Relaxed structures from a DFT study of CH3C(CH2)CH3 adsorbed on Mo/Si-terminated tetragonal MoSi2(110)

They can include metastable forms and reference structures, such as a clean host or a free molecule. Learned potentials proposed many of the starting structures, and made any amorphous part.

A slab (C4H8Mo28Si56), relaxed in rev-vdW-DF2 with the first 42 atoms held:
96
Lattice="12.0174 0 0 -6.0044 10.4182 0 0 0 25" pbc="T T F"
Si 10.746 0.245 6
Mo 8.155 0.744 6
Si 5.564 1.243 6
Si 3.021 1.733 6
Mo 0.43 2.232 6
Si 9.857 2.732 6
Si 7.314 3.222 6
Mo 4.723 3.721 6
Si 2.132 4.22 6
Si -0.411 4.71 6
Mo -3.002 5.209 6
Si 6.424 5.708 6
Si 3.881 6.198 6
Mo 1.29 6.697 6
Si -1.301 7.197 6
Si -3.844 7.686 6
Mo 5.583 8.186 6
Si 2.992 8.685 6
Si 0.449 9.175 6
Mo -2.142 9.674 6
Si -4.733 10.173 6
Mo 0 0 8.274
Si 9.426 0.499 8.274
Si 6.884 0.989 8.274
Mo 4.293 1.488 8.274
Si 1.702 1.988 8.274
Si -0.841 2.477 8.274
Mo 8.585 2.977 8.274
Si 5.994 3.476 8.274
Si 3.451 3.966 8.274
Mo 0.86 4.465 8.274
Si -1.731 4.964 8.274
Si 7.744 5.454 8.274
Mo 5.153 5.953 8.274
Si 2.562 6.452 8.274
Si 0.019 6.942 8.274
Mo -2.572 7.441 8.274
Si 6.854 7.941 8.274
Si 4.312 8.431 8.274
Mo 1.721 8.93 8.274
Si -0.871 9.429 8.274
Si -3.413 9.919 8.274
Mo 8.157 0.74 10.507
Mo 0.434 2.234 10.511
Mo 9.012 5.207 10.513
Mo 1.284 6.703 10.502
Mo 5.583 8.203 10.504
Mo -2.147 9.663 10.507
Si 10.748 0.251 10.563
Si 5.56 1.23 10.571
Si 3.015 1.727 10.581
Si 9.869 2.728 10.555
Si 7.322 3.219 10.573
Mo 4.728 3.723 10.637
Si 2.13 4.229 10.563
Si -0.417 4.712 10.564
Si 6.423 5.718 10.586
Si 3.881 6.219 10.573
Si -1.305 7.19 10.559
Si -3.851 7.685 10.554
Si 2.994 8.688 10.562
Si 0.443 9.174 10.557
Si -4.729 10.176 10.561
Mo 0.008 0.009 12.713
Mo 4.271 1.386 12.73
Mo 8.631 2.953 12.701
Mo 0.854 4.487 12.704
Mo 5.14 6.044 12.739
Mo -2.588 7.417 12.705
Mo 1.713 8.936 12.709
Si 9.413 0.483 12.808
Si 6.923 0.975 12.786
Si 1.681 2 12.833
Si -0.799 2.49 12.819
Si -1.757 4.952 12.825
Si 7.748 5.427 12.822
Si 2.505 6.479 12.784
Si 0.024 6.949 12.803
Si 6.837 7.943 12.799
Si 4.33 8.454 12.81
Si -0.899 9.382 12.802
Si -3.405 9.886 12.802
Si 3.391 3.986 12.919
Si 6.124 3.394 12.979
C 4.318 4.468 14.59
H 4.743 5.538 14.676
H 4.062 1.735 14.752
C 5.464 3.495 14.844
C 4.953 2.142 15.329
H 5.747 1.384 15.389
H 3.54 4.519 15.38
H 6.886 5.013 15.528
C 6.502 4.024 15.831
H 7.364 3.341 15.912
H 4.499 2.23 16.336
H 6.056 4.13 16.838

A slab (C4H8Mo28Si56), relaxed in rev-vdW-DF2 with the first 42 atoms held:
96
Lattice="12.0174 0 0 -6.0044 10.4182 0 0 0 25" pbc="T T F"
Si 10.746 0.245 6
Mo 8.155 0.744 6
Si 5.564 1.243 6
Si 3.021 1.733 6
Mo 0.43 2.232 6
Si 9.857 2.732 6
Si 7.314 3.222 6
Mo 4.723 3.721 6
Si 2.132 4.22 6
Si -0.411 4.71 6
Mo -3.002 5.209 6
Si 6.424 5.708 6
Si 3.881 6.198 6
Mo 1.29 6.697 6
Si -1.301 7.197 6
Si -3.844 7.686 6
Mo 5.583 8.186 6
Si 2.992 8.685 6
Si 0.449 9.175 6
Mo -2.142 9.674 6
Si -4.733 10.173 6
Mo 0 0 8.274
Si 9.426 0.499 8.274
Si 6.884 0.989 8.274
Mo 4.293 1.488 8.274
Si 1.702 1.988 8.274
Si -0.841 2.477 8.274
Mo 8.585 2.977 8.274
Si 5.994 3.476 8.274
Si 3.451 3.966 8.274
Mo 0.86 4.465 8.274
Si -1.731 4.964 8.274
Si 7.744 5.454 8.274
Mo 5.153 5.953 8.274
Si 2.562 6.452 8.274
Si 0.019 6.942 8.274
Mo -2.572 7.441 8.274
Si 6.854 7.941 8.274
Si 4.312 8.431 8.274
Mo 1.721 8.93 8.274
Si -0.871 9.429 8.274
Si -3.413 9.919 8.274
Mo 8.15 0.725 10.529
Mo 0.429 2.231 10.513
Mo 4.724 3.721 10.514
Mo -3 5.21 10.514
Mo 1.295 6.715 10.529
Mo 5.582 8.187 10.523
Mo -2.143 9.673 10.521
Si 10.747 0.245 10.566
Si 5.56 1.244 10.561
Si 3.019 1.734 10.568
Si 9.856 2.732 10.564
Si 7.314 3.224 10.567
Si 2.132 4.218 10.566
Si -0.411 4.708 10.566
Si 6.425 5.708 10.568
Si 3.883 6.199 10.568
Si -1.304 7.197 10.559
Si -3.847 7.686 10.573
Si 2.987 8.686 10.583
Si 0.446 9.175 10.575
Si -4.732 10.174 10.573
Mo 12.012 0.005 12.719
Mo 4.293 1.489 12.716
Mo 8.586 2.975 12.715
Mo 0.862 4.465 12.715
Mo 5.153 5.952 12.72
Mo -2.567 7.438 12.716
Si 9.418 0.521 12.81
Si 6.898 1.011 12.796
Si 1.673 1.982 12.822
Si -0.813 2.481 12.821
Si 5.969 3.48 12.829
Si 3.48 3.961 12.824
Si -1.758 4.961 12.828
Si 7.773 5.458 12.819
Si 2.545 6.429 12.817
Si 0.024 6.92 12.788
Si 6.825 7.952 12.839
Si 4.331 8.429 12.829
Si -0.884 9.428 12.827
Si -3.382 9.91 12.837
Mo 1.71 8.93 12.859
C 2.396 8.82 15.2
H 2.796 7.817 15.367
C 1.038 9.051 15.424
H 3.106 9.633 15.37
H 5.555 0.231 15.541
H -0.897 8.041 15.537
H 7.251 0.8 15.569
H 0.512 6.939 15.576
C 0.143 7.927 15.887
C 0.571 10.411 15.885
H 0.11 7.946 16.992
H 0.54 10.406 16.991

A slab (C4H8Mo28Si56), relaxed in rev-vdW-DF2 with the first 42 atoms held:
96
Lattice="12.0174 0 0 -6.0044 10.4182 0 0 0 25" pbc="T T F"
Si 10.746 0.245 6
Mo 8.155 0.744 6
Si 5.564 1.243 6
Si 3.021 1.733 6
Mo 0.43 2.232 6
Si 9.857 2.732 6
Si 7.314 3.222 6
Mo 4.723 3.721 6
Si 2.132 4.22 6
Si -0.411 4.71 6
Mo -3.002 5.209 6
Si 6.424 5.708 6
Si 3.881 6.198 6
Mo 1.29 6.697 6
Si -1.301 7.197 6
Si -3.844 7.686 6
Mo 5.583 8.186 6
Si 2.992 8.685 6
Si 0.449 9.175 6
Mo -2.142 9.674 6
Si -4.733 10.173 6
Mo 0 0 8.274
Si 9.426 0.499 8.274
Si 6.884 0.989 8.274
Mo 4.293 1.488 8.274
Si 1.702 1.988 8.274
Si -0.841 2.477 8.274
Mo 8.585 2.977 8.274
Si 5.994 3.476 8.274
Si 3.451 3.966 8.274
Mo 0.86 4.465 8.274
Si -1.731 4.964 8.274
Si 7.744 5.454 8.274
Mo 5.153 5.953 8.274
Si 2.562 6.452 8.274
Si 0.019 6.942 8.274
Mo -2.572 7.441 8.274
Si 6.854 7.941 8.274
Si 4.312 8.431 8.274
Mo 1.721 8.93 8.274
Si -0.871 9.429 8.274
Si -3.413 9.919 8.274
Mo 8.156 0.744 10.514
Mo 0.433 2.234 10.514
Mo 4.728 3.739 10.529
Mo -3.003 5.21 10.523
Mo 1.29 6.697 10.521
Mo 5.578 8.167 10.529
Mo -2.143 9.673 10.513
Si 10.747 0.247 10.567
Si 5.565 1.242 10.566
Si 3.022 1.731 10.566
Si 9.858 2.732 10.568
Si 7.316 3.222 10.568
Si 2.128 4.22 10.559
Si -0.415 4.71 10.572
Si 6.42 5.709 10.583
Si 3.878 6.199 10.575
Si -1.299 7.197 10.573
Si -3.842 7.686 10.566
Si 2.988 8.685 10.561
Si 0.447 9.175 10.568
Si -4.733 10.174 10.564
Mo 4.294 1.489 12.715
Mo 8.586 2.975 12.72
Mo 0.865 4.461 12.716
Mo -2.577 7.447 12.719
Mo 1.721 8.931 12.716
Mo -6.003 10.417 12.715
Si 9.402 0.504 12.829
Si 6.912 0.985 12.824
Si 1.675 1.984 12.828
Si -0.812 2.482 12.819
Si 5.977 3.453 12.818
Si 3.457 3.944 12.789
Si -1.76 4.975 12.839
Si 7.764 5.453 12.829
Si 2.549 6.451 12.828
Si 0.051 6.933 12.837
Si 6.847 7.963 12.81
Si 4.326 8.453 12.796
Si -0.899 9.423 12.822
Si -3.385 9.923 12.821
Mo 5.143 5.954 12.86
C 5.836 5.848 15.2
H 6.24 4.847 15.368
C 4.477 6.075 15.425
H 6.543 6.665 15.371
H 2.546 5.058 15.54
H 2.985 7.669 15.545
H 3.959 3.962 15.579
H 4.68 8.243 15.568
C 3.587 4.948 15.889
C 4.007 7.433 15.886
H 3.554 4.968 16.994
H 3.98 7.429 16.992

A slab (C4H8Mo28Si56), relaxed in rev-vdW-DF2 with the first 42 atoms held:
96
Lattice="12.0174 0 0 -6.0044 10.4182 0 0 0 25" pbc="T T F"
Si 10.746 0.245 6
Mo 8.155 0.744 6
Si 5.564 1.243 6
Si 3.021 1.733 6
Mo 0.43 2.232 6
Si 9.857 2.732 6
Si 7.314 3.222 6
Mo 4.723 3.721 6
Si 2.132 4.22 6
Si -0.411 4.71 6
Mo -3.002 5.209 6
Si 6.424 5.708 6
Si 3.881 6.198 6
Mo 1.29 6.697 6
Si -1.301 7.197 6
Si -3.844 7.686 6
Mo 5.583 8.186 6
Si 2.992 8.685 6
Si 0.449 9.175 6
Mo -2.142 9.674 6
Si -4.733 10.173 6
Mo 0 0 8.274
Si 9.426 0.499 8.274
Si 6.884 0.989 8.274
Mo 4.293 1.488 8.274
Si 1.702 1.988 8.274
Si -0.841 2.477 8.274
Mo 8.585 2.977 8.274
Si 5.994 3.476 8.274
Si 3.451 3.966 8.274
Mo 0.86 4.465 8.274
Si -1.731 4.964 8.274
Si 7.744 5.454 8.274
Mo 5.153 5.953 8.274
Si 2.562 6.452 8.274
Si 0.019 6.942 8.274
Mo -2.572 7.441 8.274
Si 6.854 7.941 8.274
Si 4.312 8.431 8.274
Mo 1.721 8.93 8.274
Si -0.871 9.429 8.274
Si -3.413 9.919 8.274
Mo 8.153 0.743 10.514
Mo 0.429 2.232 10.514
Mo 4.724 3.722 10.513
Mo -2.997 5.228 10.529
Mo 1.291 6.698 10.521
Mo 5.584 8.185 10.523
Mo -2.147 9.655 10.529
Si 10.745 0.245 10.568
Si 5.564 1.245 10.566
Si 3.02 1.735 10.566
Si 9.856 2.729 10.567
Si 7.314 3.221 10.564
Si 2.134 4.219 10.568
Si -0.407 4.709 10.561
Si 6.423 5.708 10.566
Si 3.88 6.197 10.573
Si -1.297 7.196 10.575
Si -3.839 7.686 10.584
Si 2.995 8.685 10.572
Si 0.453 9.175 10.559
Si -4.735 10.173 10.568
Mo -0.001 0.001 12.719
Mo 4.291 1.488 12.715
Mo 8.584 2.978 12.715
Mo 0.86 4.464 12.716
Mo 5.158 5.948 12.719
Mo 1.715 8.934 12.716
Si 9.397 0.494 12.819
Si 6.91 0.993 12.828
Si 1.673 1.992 12.823
Si -0.817 2.473 12.828
Si 5.966 3.472 12.821
Si 3.48 3.972 12.822
Si -1.745 4.942 12.795
Si 7.752 5.432 12.81
Si 2.53 6.462 12.837
Si 0.032 6.943 12.828
Si 6.835 7.942 12.829
Si 4.34 8.42 12.839
Si -0.876 9.451 12.789
Si -3.397 9.942 12.816
Mo -2.562 7.441 12.861
C -3.251 7.562 15.201
H 8.046 6.758 15.372
C -1.895 7.314 15.425
H -3.638 8.57 15.369
H -0.429 5.696 15.545
H 0.052 8.3 15.538
H -2.133 5.149 15.57
H -1.343 9.419 15.577
C -1.447 5.948 15.886
C -0.987 8.426 15.888
H -1.419 5.953 16.992
H -0.953 8.406 16.993
